Relaxed surfaces of SrPdO3 (Pbca)

Miller indices refer to the conventional cell with roughly a = 10.6 Å, b = 9.4 Å, c = 5.5 Å. A slab's termination, or an adsorbate's site, needn't be the most stable one. Unless it was free, the lattice is the bulk crystal's, which may come from another functional.

A (210) slab (72 O, 24 Pd and 24 Sr atoms), relaxed in r2SCAN:
120
Lattice="5.3752 0 0 0 21.7247 0 0 0 27.8946" pbc="T T F"
O 0.722 10.819 7.711
O 1.966 21.682 7.711
O 0.719 5.338 7.804
O 1.968 16.2 7.804
Sr 1.342 2.661 7.978
Sr 1.349 8.048 8.041
Sr 1.346 13.523 7.978
Sr 1.339 18.91 8.041
O 4.723 1.302 8.529
O 3.34 9.487 8.528
O 3.34 12.164 8.529
O 4.723 20.35 8.528
O 3.343 3.989 8.612
O 3.337 6.662 8.637
O 4.72 14.852 8.612
O 4.725 17.524 8.637
Pd 2.038 10.824 9.225
Pd 4.713 10.827 9.172
Pd 0.65 21.686 9.225
Pd 3.35 21.689 9.172
Pd 2.038 5.318 9.324
Pd 4.713 5.321 9.273
Pd 0.65 16.18 9.324
Pd 3.35 16.183 9.273
O 2.031 1.266 9.952
O 0.654 4.004 10.034
O 0.659 6.625 10.046
O 0.655 9.519 9.95
O 0.657 12.128 9.952
O 2.033 14.867 10.034
O 2.029 17.488 10.046
O 2.033 20.381 9.95
O 3.385 10.826 10.722
O 4.678 21.688 10.722
O 3.379 5.309 10.823
Sr 4.073 8.119 10.834
O 4.684 16.171 10.823
Sr 3.99 18.981 10.834
Sr 4.03 2.637 10.876
Sr 4.033 13.5 10.876
Sr 1.373 10.855 12.347
Sr 1.314 21.717 12.347
Sr 1.363 5.393 12.408
O 2.063 8.151 12.382
Sr 1.324 16.255 12.408
O 0.624 19.013 12.382
O 2.062 2.665 12.514
O 0.626 13.528 12.514
O 4.76 9.468 13.122
O 3.303 20.33 13.122
O 4.761 3.971 13.247
O 4.755 6.869 13.161
O 3.302 14.833 13.247
O 3.308 17.731 13.161
O 4.752 1.38 13.284
O 3.311 12.242 13.284
Pd 0.702 8.175 13.885
Pd 3.39 8.18 13.883
Pd 1.985 19.037 13.885
Pd 4.673 19.043 13.883
Pd 0.703 2.682 14.011
Pd 3.39 2.688 14.01
Pd 1.985 13.544 14.011
Pd 4.673 13.55 14.01
O 2.073 6.891 14.647
O 2.065 9.482 14.61
O 0.615 17.754 14.647
O 0.623 20.345 14.61
O 2.067 3.993 14.734
O 0.621 14.856 14.734
O 2.073 1.394 14.772
O 0.615 12.257 14.772
O 4.749 8.197 15.38
O 3.314 19.059 15.38
Sr 4.061 0.008 15.548
O 4.751 2.712 15.512
Sr 4.051 5.47 15.486
Sr 4.002 10.87 15.548
O 3.312 13.574 15.512
Sr 4.012 16.332 15.486
Sr 1.342 8.225 17.018
Sr 1.345 19.087 17.018
Sr 1.385 2.744 17.06
O 0.692 5.553 17.072
Sr 1.302 13.606 17.06
O 1.996 16.416 17.072
O 0.697 0.037 17.172
O 1.99 10.899 17.172
O 3.347 4.237 17.848
O 4.716 15.099 17.848
O 3.343 1.343 17.945
O 3.342 6.858 17.861
O 4.719 9.596 17.943
O 4.72 12.206 17.945
O 4.721 17.72 17.861
O 3.344 20.459 17.943
Pd 2.025 5.542 18.621
Pd 4.725 5.544 18.571
Pd 0.662 16.404 18.621
Pd 3.337 16.407 18.571
Pd 2.025 0.036 18.723
Pd 4.726 0.039 18.67
Pd 0.662 10.898 18.723
Pd 3.337 10.901 18.67
O 0.65 4.201 19.258
O 0.655 6.873 19.282
O 2.038 15.063 19.258
O 2.032 17.735 19.282
O 0.652 1.375 19.367
O 2.035 9.56 19.366
O 2.036 12.237 19.367
O 0.653 20.423 19.366
Sr 4.036 2.814 19.854
Sr 4.029 8.201 19.917
Sr 4.027 13.677 19.854
Sr 4.034 19.064 19.917
O 3.407 5.525 20.09
O 4.656 16.387 20.09
O 3.409 0.043 20.183
O 4.654 10.905 20.183

A (010) slab (48 O, 16 Pd and 16 Sr atoms), relaxed in r2SCAN:
80
Lattice="5.3752 0 0 0 10.7121 0 0 0 32.7332" pbc="T T F"
O 4.645 4.095 7.757
O 3.417 9.451 7.757
Sr 4.028 1.409 7.983
Sr 4.035 6.765 7.983
O 0.657 0.071 8.577
O 2.033 2.753 8.571
O 2.03 5.427 8.577
O 0.655 8.109 8.571
Pd 0.657 4.087 9.219
Pd 2.031 9.443 9.219
Pd 3.333 4.09 9.278
Pd 4.73 9.446 9.278
O 3.343 0.039 10.004
O 4.716 2.782 9.996
O 4.72 5.395 10.004
O 3.347 8.138 9.996
O 1.983 4.079 10.768
O 0.704 9.435 10.768
Sr 1.339 1.373 10.876
Sr 1.349 6.729 10.876
Sr 4 3.979 12.408
Sr 4.063 9.335 12.408
O 4.731 1.267 12.508
O 3.331 6.623 12.508
O 0.631 5.318 13.247
O 2.057 10.674 13.247
O 2.054 2.556 13.268
O 0.633 7.912 13.268
Pd 0.686 1.254 14.001
Pd 3.374 1.254 14.01
Pd 2.001 6.61 14.001
Pd 4.688 6.61 14.01
O 3.321 5.308 14.745
O 4.741 10.664 14.745
O 4.741 2.545 14.762
O 3.322 7.901 14.762
O 2.045 1.249 15.499
O 0.643 6.605 15.499
Sr 1.324 3.973 15.58
Sr 1.363 9.329 15.58
Sr 4.012 1.383 17.153
O 4.732 4.107 17.234
Sr 4.051 6.739 17.153
O 3.331 9.463 17.234
O 0.634 0.048 17.988
O 2.053 2.811 17.972
O 2.054 5.404 17.988
O 0.635 8.167 17.972
Pd 0.687 4.102 18.724
Pd 3.374 4.102 18.732
Pd 2.001 9.458 18.724
Pd 4.689 9.458 18.732
O 3.318 0.038 19.487
O 4.742 2.8 19.465
O 4.744 5.394 19.487
O 3.321 8.156 19.465
O 2.044 4.089 20.225
O 0.644 9.445 20.225
Sr 1.312 1.377 20.325
Sr 1.376 6.733 20.325
Sr 4.026 3.983 21.857
Sr 4.036 9.339 21.857
O 4.671 1.277 21.965
O 3.392 6.633 21.965
O 2.028 2.574 22.738
O 0.656 5.317 22.729
O 0.659 7.93 22.738
O 2.032 10.674 22.729
Pd 0.645 1.266 23.455
Pd 3.344 1.269 23.514
Pd 2.042 6.622 23.455
Pd 4.718 6.625 23.514
O 4.721 2.603 24.163
O 3.345 5.285 24.157
O 3.342 7.959 24.163
O 4.718 10.642 24.157
Sr 1.341 3.947 24.75
Sr 1.347 9.303 24.75
O 1.958 1.261 24.976
O 0.73 6.617 24.976

A (211) slab (72 O, 24 Pd and 24 Sr atoms), relaxed in r2SCAN with the first 46 atoms held:
120
Lattice="10.8718 0 0 5.3153 14.2152 0 0 0 25.9799" pbc="T T F"
O 2.27 4.735 11.111
O 11.186 6.442 11.134
O 9.032 8.415 11.221
O 7.079 10.115 11.238
O 9.812 0.799 11.42
O 6.209 13.315 11.403
O 7.658 2.773 11.507
O 5.703 4.479 11.53
Pd 15.128 13.038 11.714
Pd 5.705 2.502 11.823
O 4.23 11.037 12.036
O 13.153 12.751 12.049
O 5.678 0.502 12.144
O 3.731 2.209 12.154
O 10.508 3.688 12.312
O 6.402 7.366 12.423
Pd 11.816 5.175 12.581
Sr 1.321 1.528 12.749
Pd 7.709 8.853 12.69
Sr 8.068 5.124 12.829
O 13.14 6.689 12.816
Sr 3.961 8.615 12.774
Sr 10.744 12.253 12.804
O 9.035 10.369 12.925
O 12.467 9.989 13.236
Sr 8.119 1.019 13.333
O 8.363 13.669 13.346
Sr 3.994 4.615 13.412
Sr 10.759 8.105 13.357
Sr 6.67 11.743 13.388
Pd 13.793 11.504 13.472
Pd 4.371 0.968 13.581
O 15.101 12.992 13.738
O 5.679 2.455 13.85
O 1.584 3.934 14.008
O 10.509 5.64 14.018
O 8.349 7.607 14.112
O 6.401 9.321 14.126
Pd 10.482 3.641 14.339
Pd 6.375 7.32 14.448
O 10.484 1.664 14.632
O 8.529 3.37 14.655
O 6.375 5.344 14.742
O 4.422 7.043 14.759
O 14.423 10.243 14.924
O 12.47 11.943 14.941
O 3.596 2.009 8.131
O 1.64 3.797 8.087
O 10.244 5.813 8.122
O 8.235 7.543 8.131
O 11.775 10.582 8.087
Pd 1.724 1.937 8.271
Pd 8.393 5.677 8.345
O 10.524 1.631 8.594
O 6.977 14.073 8.606
O 8.346 3.598 8.686
O 6.328 5.347 8.698
O 13.143 6.844 8.794
Sr 10.623 8.182 8.86
O 4.94 9.652 8.913
O 9.052 10.28 8.925
Sr 3.876 4.373 9.024
Pd 3.561 8.375 9.03
Pd 10.542 11.664 9.058
Sr 6.666 11.686 9.332
O 11.668 13.24 9.263
Sr 8.086 1.113 9.379
Sr 10.742 4.065 9.732
O 15.143 13.066 9.696
O 5.749 2.51 9.824
Pd 0.292 0.359 9.934
Sr 4.105 0.466 9.941
Sr 6.664 7.741 9.918
Sr 13.378 11.284 9.868
Pd 7.008 4.068 10.04
O 1.605 1.813 10.207
O 8.282 5.575 10.292
O 4.217 7.14 10.404
O 13.099 8.726 10.421
O 9.049 12.345 10.45
O 10.979 10.661 10.657
Pd 13.116 6.72 10.782
Pd 9.029 10.379 10.903
O 10.313 13.918 15.023
O 3.03 1.386 15.065
Pd 12.466 9.961 15.275
Pd 8.369 13.63 15.378
O 12.471 7.947 15.615
O 10.51 9.674 15.661
O 6.389 13.317 15.724
O 8.404 11.637 15.784
O 7.849 0.644 15.869
O 3.834 4.262 15.927
Pd 9.167 2.119 16.122
Sr 8.076 9.176 16.15
Sr 12.397 5.391 16.184
Pd 5.043 5.792 16.233
Sr 14.799 12.712 16.224
Sr 5.55 2.235 16.299
O 10.462 3.656 16.349
O 6.376 7.313 16.462
Sr 8.13 5.108 16.779
Sr 4.121 8.733 16.817
Sr 1.252 1.527 16.91
Sr 10.948 12.494 17.007
Pd 11.139 8.359 17.078
O 9.631 7.229 17.176
O 5.936 10.509 17.215
Pd 7.009 12.074 17.198
O 12.533 9.837 17.263
O 8.277 13.645 17.375
O 9.816 0.807 17.474
O 7.834 2.653 17.457
O 3.681 6.337 17.548
O 5.727 4.618 17.648
Pd 7.748 0.575 17.815
O 5.857 0.518 17.988
Pd 3.773 4.195 18.038
O 13.156 12.892 17.971
O 2.029 3.609 18.062

A (021) slab (72 O, 24 Pd and 24 Sr atoms), relaxed in r2SCAN:
120
Lattice="10.7121 0 0 0 14.3135 0 0 0 25.7658" pbc="T T F"
O 0.005 3.732 7.905
O 8.056 3.787 7.907
O 5.351 10.889 7.905
O 8.012 10.944 7.907
Pd 9.404 5.103 8.068
Pd 6.664 12.259 8.068
O 0.071 6.673 8.425
O 8.065 6.697 8.445
O 5.285 13.829 8.425
O 8.003 13.853 8.445
O 1.334 1.023 8.628
O 4.023 8.18 8.628
Sr 9.309 1.821 8.744
O 4.186 4.289 8.725
Sr 6.759 8.978 8.744
O 1.17 11.446 8.725
Pd 3.997 6.152 8.813
Pd 1.359 13.309 8.813
Sr 4.043 1.667 9.112
Sr 1.313 8.824 9.112
O 6.605 2.04 9.561
O 9.463 9.197 9.561
Sr 1.275 4.653 9.709
Sr 6.741 4.661 9.72
Sr 4.081 11.81 9.709
Sr 9.327 11.818 9.72
Pd 6.635 0.042 9.779
Pd 9.433 7.199 9.779
O 9.409 5.218 10.016
O 6.659 12.375 10.016
O 2.718 6.763 10.224
O 2.638 13.919 10.224
O 5.293 6.653 10.257
O 0.063 13.81 10.257
Pd 1.269 1.055 10.617
Pd 4.087 8.212 10.617
O 2.54 2.571 10.939
O 2.816 9.728 10.939
O 10.653 2.506 10.955
O 5.415 9.663 10.955
O 5.279 0.601 11.239
O 0.078 7.757 11.239
O 7.891 0.584 11.288
O 8.177 7.74 11.288
Pd 6.593 2.068 11.556
Pd 9.475 9.225 11.556
O 5.301 3.609 11.896
O 7.904 3.584 11.922
O 8.164 10.74 11.922
O 0.055 10.766 11.896
O 1.223 5.063 12.19
O 4.133 12.219 12.19
Pd 1.241 3.071 12.419
Pd 4.115 10.227 12.419
Sr 9.301 5.648 12.608
Sr 6.768 12.805 12.608
O 1.268 1.067 12.659
Sr 3.981 5.653 12.667
O 4.088 8.224 12.659
Sr 1.376 12.809 12.667
Sr 9.337 1.504 13.099
O 6.624 6.089 13.107
Sr 6.732 8.661 13.099
O 9.444 13.246 13.107
Sr 3.945 1.508 13.158
Sr 1.412 8.665 13.158
Pd 6.597 4.086 13.347
Pd 9.471 11.243 13.347
O 6.579 2.094 13.576
O 9.489 9.251 13.576
O 2.548 3.573 13.844
O 2.808 10.73 13.844
O 10.657 3.548 13.87
O 5.411 10.705 13.87
Pd 1.237 5.088 14.209
Pd 4.119 12.245 14.209
O 2.535 6.573 14.478
O 10.635 6.556 14.527
O 2.821 13.73 14.478
O 5.434 13.713 14.527
O 7.896 4.586 14.826
O 5.297 4.65 14.811
O 8.172 11.742 14.826
O 0.059 11.807 14.811
Pd 6.625 6.102 15.149
Pd 9.443 13.258 15.149
O 8.074 0.394 15.541
O 10.649 0.504 15.509
O 7.994 7.551 15.541
O 5.419 7.661 15.509
O 4.053 1.939 15.75
O 1.303 9.096 15.75
Sr 1.385 2.495 16.045
Pd 1.279 7.115 15.987
Sr 3.971 9.652 16.045
Pd 4.077 14.272 15.987
Sr 6.631 2.504 16.057
Sr 9.437 9.66 16.057
O 1.249 5.117 16.205
O 4.107 12.274 16.205
Sr 9.399 5.489 16.654
Sr 6.67 12.646 16.654
Pd 9.353 1.005 16.952
O 9.542 2.868 17.041
Sr 3.953 5.335 17.021
Pd 6.715 8.161 16.952
O 6.526 10.024 17.041
Sr 1.403 12.492 17.021
O 6.69 6.134 17.138
O 9.379 13.29 17.138
O 2.709 0.46 17.321
O 5.427 0.484 17.341
O 2.647 7.617 17.321
O 10.641 7.641 17.341
Pd 4.048 2.054 17.698
Pd 1.308 9.211 17.698
O 2.7 3.369 17.859
O 5.361 3.424 17.861
O 2.656 10.526 17.859
O 10.707 10.581 17.861

A (021) slab (72 O, 24 Pd and 24 Sr atoms), relaxed in r2SCAN:
120
Lattice="10.7121 0 0 0 14.3135 0 0 0 25.7658" pbc="T T F"
O 0.018 3.728 7.916
O 8.068 3.786 7.928
O 5.338 10.885 7.916
O 8 10.943 7.928
Pd 9.423 5.092 8.081
Pd 6.646 12.249 8.081
O 0.087 6.661 8.428
O 8.089 6.688 8.438
O 5.269 13.817 8.428
O 7.979 13.844 8.438
O 1.338 1.043 8.636
O 4.019 8.199 8.636
Sr 9.325 1.8 8.765
O 4.096 4.286 8.758
Pd 4.016 6.169 8.797
Sr 6.744 8.957 8.765
O 1.26 11.442 8.758
Pd 1.34 13.326 8.797
Sr 4.018 1.675 9.123
Sr 1.338 8.832 9.123
O 6.587 2.04 9.552
O 9.482 9.197 9.552
Sr 1.328 4.637 9.71
Sr 6.733 4.665 9.73
Sr 4.028 11.794 9.71
Sr 9.335 11.821 9.73
Pd 6.619 0.041 9.777
Pd 9.449 7.198 9.777
O 9.421 5.221 10.024
O 6.647 12.377 10.024
O 5.346 6.699 10.216
O 0.01 13.855 10.216
O 2.753 6.736 10.258
O 2.603 13.893 10.258
Pd 1.259 1.052 10.625
Pd 4.097 8.209 10.625
O 10.656 2.517 10.956
O 2.545 2.552 10.97
O 2.811 9.709 10.97
O 5.412 9.673 10.956
O 5.273 0.602 11.239
O 0.083 7.758 11.239
O 7.884 0.589 11.277
O 8.184 7.746 11.277
Pd 6.586 2.072 11.549
Pd 9.482 9.229 11.549
O 5.29 3.61 11.889
O 7.893 3.593 11.904
O 8.175 10.75 11.904
O 0.066 10.767 11.889
O 1.226 5.056 12.199
O 4.131 12.213 12.199
Pd 1.234 3.064 12.431
Pd 4.122 10.221 12.431
Sr 9.3 5.645 12.607
Sr 6.768 12.801 12.607
O 1.247 1.061 12.671
Sr 3.971 5.658 12.668
O 4.109 8.218 12.671
Sr 1.385 12.814 12.668
Sr 9.327 1.499 13.097
O 6.603 6.095 13.095
Sr 6.741 8.656 13.097
O 9.465 13.252 13.095
Sr 3.944 1.512 13.159
Sr 1.412 8.669 13.159
Pd 6.59 4.093 13.335
Pd 9.478 11.249 13.335
O 6.582 2.101 13.567
O 9.487 9.258 13.567
O 10.646 3.547 13.877
O 2.537 3.564 13.862
O 2.819 10.721 13.862
O 5.422 10.703 13.877
Pd 1.23 5.085 14.217
Pd 4.126 12.241 14.217
O 2.528 6.568 14.489
O 10.629 6.555 14.526
O 2.828 13.724 14.489
O 5.439 13.712 14.526
O 5.3 4.64 14.81
O 7.901 4.604 14.796
O 0.056 11.797 14.81
O 8.167 11.761 14.796
Pd 6.615 6.104 15.141
Pd 9.453 13.261 15.141
O 8.109 0.421 15.508
O 10.702 0.458 15.55
O 5.366 7.615 15.55
O 7.959 7.577 15.508
O 4.065 1.936 15.742
O 1.291 9.093 15.742
Sr 1.377 2.492 16.036
Pd 1.263 7.115 15.989
Sr 3.979 9.649 16.036
Pd 4.093 14.272 15.989
Sr 6.684 2.52 16.056
Sr 9.384 9.676 16.056
O 1.23 5.117 16.214
O 4.126 12.274 16.214
Sr 9.374 5.481 16.643
Sr 6.694 12.638 16.643
Pd 9.372 0.988 16.969
O 9.452 2.871 17.007
Sr 3.969 5.357 17.001
Pd 6.696 8.144 16.969
O 6.616 10.028 17.007
Sr 1.387 12.513 17.001
O 6.694 6.114 17.13
O 9.375 13.271 17.13
O 2.733 0.469 17.328
O 5.443 0.496 17.338
O 2.623 7.626 17.328
O 10.625 7.653 17.338
Pd 4.067 2.065 17.685
Pd 1.289 9.222 17.685
O 2.712 3.37 17.838
O 2.644 10.527 17.838
O 5.374 3.429 17.85
O 10.694 10.586 17.85

A (211) slab (72 O, 24 Pd and 24 Sr atoms), relaxed in r2SCAN with the first 48 atoms held:
120
Lattice="10.8718 0 0 5.3153 14.2152 0 0 0 25.798" pbc="T T F"
O 10.484 1.664 10.929
O 8.529 3.37 10.952
O 6.375 5.344 11.039
O 4.422 7.043 11.056
O 14.423 10.243 11.221
O 12.47 11.943 11.238
O 3.045 1.407 11.348
O 10.316 13.916 11.325
Pd 12.47 9.967 11.532
Pd 8.363 13.646 11.641
O 12.444 7.965 11.854
O 10.495 9.679 11.867
O 8.336 11.646 11.962
O 6.388 13.352 11.972
O 7.85 0.616 12.13
O 3.744 4.295 12.241
Pd 9.158 2.103 12.399
Pd 5.051 5.782 12.508
Sr 5.41 2.053 12.647
O 10.482 3.618 12.634
Sr 12.175 5.543 12.592
Sr 8.086 9.181 12.623
Sr 14.851 12.672 12.568
O 6.377 7.298 12.743
O 9.81 6.918 13.055
Sr 1.336 1.543 13.23
Sr 8.101 5.034 13.175
Sr 4.012 8.672 13.206
O 5.705 10.597 13.164
Sr 10.777 12.163 13.151
Pd 11.136 8.433 13.29
Pd 7.029 12.112 13.399
O 12.443 9.92 13.557
O 8.337 13.599 13.668
O 9.799 0.863 13.826
O 7.851 2.569 13.836
O 5.692 4.536 13.931
O 3.743 6.25 13.944
Pd 7.824 0.57 14.157
Pd 3.717 4.248 14.266
O 5.871 0.299 14.473
O 13.142 12.808 14.45
O 3.717 2.272 14.56
O 1.764 3.972 14.577
O 11.765 7.172 14.742
O 9.812 8.872 14.759
O 7.658 10.845 14.846
O 5.703 12.551 14.869
O 9.812 0.716 7.874
O 7.548 2.684 7.925
O 5.556 4.449 7.997
O 6.23 13.167 7.961
Pd 5.686 2.553 8.134
Pd 15.22 13.072 8.063
O 4.315 10.981 8.433
O 13.152 12.749 8.396
O 5.65 0.483 8.482
O 3.629 2.245 8.501
O 10.546 3.687 8.606
O 6.336 7.399 8.714
Sr 1.178 1.333 8.81
Pd 11.81 5.243 8.806
O 12.865 6.82 8.754
O 9.206 10.061 8.84
Pd 7.731 8.88 8.884
Sr 7.803 4.862 8.956
Sr 3.891 8.583 9.144
Sr 10.745 12.251 9.172
Sr 8.049 0.946 9.542
O 12.475 9.997 9.518
O 8.391 13.632 9.643
Pd 13.809 11.498 9.749
Pd 4.328 0.972 9.849
Sr 3.973 4.544 9.776
Sr 10.765 8.142 9.817
Sr 6.578 11.747 9.865
O 15.112 12.97 10.01
O 5.613 2.487 10.086
O 1.557 3.991 10.239
O 10.452 5.658 10.211
O 8.343 7.579 10.325
O 6.381 9.298 10.367
Pd 10.469 3.642 10.596
Pd 6.384 7.313 10.704
Pd 9.803 6.902 15.094
Pd 5.718 10.573 15.202
O 9.806 4.917 15.431
O 7.844 6.636 15.473
O 5.736 8.557 15.587
O 14.63 10.224 15.559
O 10.575 11.728 15.712
O 1.075 1.246 15.788
Sr 9.609 2.468 15.933
Pd 11.859 13.243 15.949
Pd 2.378 2.717 16.049
Sr 5.422 6.073 15.981
Sr 12.214 9.671 16.022
O 7.796 0.583 16.155
O 3.712 4.218 16.28
Sr 8.139 13.27 16.256
Sr 5.442 1.964 16.626
Sr 12.296 5.632 16.654
Sr 8.385 9.353 16.842
Pd 8.456 5.335 16.914
O 6.981 4.154 16.958
O 3.322 7.396 17.044
Pd 4.377 8.972 16.992
Sr 15.009 12.882 16.988
O 9.852 6.816 17.084
O 5.641 10.528 17.192
O 12.558 11.97 17.297
O 10.537 13.732 17.317
O 3.035 1.466 17.402
O 11.872 3.234 17.365
Pd 0.967 1.143 17.735
Pd 10.501 11.662 17.664
O 9.957 1.048 17.837
O 10.632 9.766 17.801
O 8.639 11.531 17.873
O 6.375 13.499 17.924

A (201) slab (72 O, 24 Pd and 24 Sr atoms), relaxed in r2SCAN with the first 54 atoms held:
120
Lattice="9.45 0 0 0 15.1764 0 0 0 27.8051" pbc="T T F"
Pd 7.091 1.37 11.465
O 1.612 7.165 11.536
O 5.593 8.934 11.494
O 6.337 14.695 11.478
O 3.111 3.43 11.598
Pd 2.359 5.281 11.583
O 3.857 12.84 11.606
O 8.582 0.432 12.405
Pd 7.084 7.991 12.428
O 7.836 9.842 12.413
O 0.868 4.338 12.517
O 6.337 6.108 12.475
Pd 2.366 11.903 12.546
O 1.612 13.753 12.533
O 3.111 10.02 12.592
Sr 5.508 3.745 12.937
Sr 5.508 11.359 12.911
Sr 3.942 0.01 12.997
Sr 3.942 7.624 12.971
O 6.339 1.348 13.316
O 3.113 5.261 13.433
O 8.582 7.03 13.391
O 7.838 12.792 13.375
Pd 7.084 14.642 13.362
O 1.614 1.526 13.495
Pd 2.366 3.377 13.48
O 0.868 10.936 13.503
Pd 7.091 6.088 14.325
O 6.339 7.939 14.31
O 5.593 13.705 14.302
O 3.857 2.434 14.414
O 7.838 4.204 14.372
Pd 2.359 9.999 14.443
O 3.113 11.85 14.43
O 1.614 8.117 14.489
Sr 8.667 1.841 14.834
Sr 8.667 9.455 14.808
Sr 0.783 5.72 14.868
Sr 0.783 13.282 14.894
O 7.836 14.621 15.213
O 1.612 3.357 15.33
O 5.593 5.127 15.288
O 6.337 10.888 15.273
Pd 7.091 12.739 15.259
Pd 2.359 1.474 15.377
O 3.857 9.033 15.4
O 3.111 14.799 15.392
Pd 7.084 4.184 16.222
O 7.836 6.035 16.207
O 8.582 11.801 16.199
O 0.868 0.531 16.311
O 6.337 2.3 16.269
Pd 2.366 8.095 16.34
O 1.612 9.946 16.327
O 5.397 12.487 7.848
O 4.103 1.377 8.013
Pd 6.957 11.807 8.639
O 7.745 13.504 8.713
Pd 2.535 0.601 8.787
O 6.184 9.817 8.759
O 1.673 2.299 8.861
O 3.237 13.837 8.874
Sr 5.675 14.843 8.895
Sr 3.63 3.515 9.204
O 6.89 5.203 9.28
Sr 3.846 11.294 9.293
Sr 5.731 7.379 9.444
O 2.649 9.029 9.374
Pd 7.06 3.335 9.539
O 7.709 1.436 9.579
Pd 2.317 7.198 9.599
O 8.539 10.867 9.648
O 1.596 5.296 9.739
O 0.949 14.823 9.748
O 5.613 2.41 10.527
O 3.877 6.136 10.524
Pd 7.081 9.894 10.515
O 6.278 11.701 10.462
O 3.136 0.5 10.634
O 7.882 8.024 10.569
Pd 2.388 13.828 10.641
O 1.641 11.942 10.671
Sr 8.758 13.288 10.903
Sr 0.716 1.853 11.031
Sr 8.752 5.682 11.097
Sr 0.746 9.598 11.13
O 7.875 3.276 11.356
O 3.15 6.189 16.449
Sr 4.027 3.783 16.708
Sr 5.471 15.043 16.675
Sr 5.441 7.612 16.774
Sr 4.033 11.353 16.902
O 6.366 12.7 17.134
O 3.157 1.441 17.236
O 7.861 8.965 17.171
Pd 7.113 10.813 17.164
O 8.602 3.329 17.281
O 0.888 7.055 17.278
O 1.553 12.941 17.343
Pd 2.356 14.747 17.29
O 6.321 4.168 18.066
O 5.674 9.819 18.057
Pd 7.042 2.267 18.206
O 2.984 8.029 18.226
O 3.814 13.774 18.157
Pd 2.335 6.13 18.266
O 7.374 0.436 18.431
Sr 1.006 2.086 18.361
O 2.165 4.262 18.525
Sr 8.571 13.347 18.512
Sr 8.355 5.95 18.601
O 6.398 7.166 18.944
Sr 0.95 9.798 18.91
O 7.962 10.804 18.931
Pd 7.26 8.864 19.018
O 1.459 14.824 19.046
O 3.02 11.137 19.092
Pd 2.232 12.834 19.166
O 8.828 8.088 19.792
O 0.672 12.155 19.957
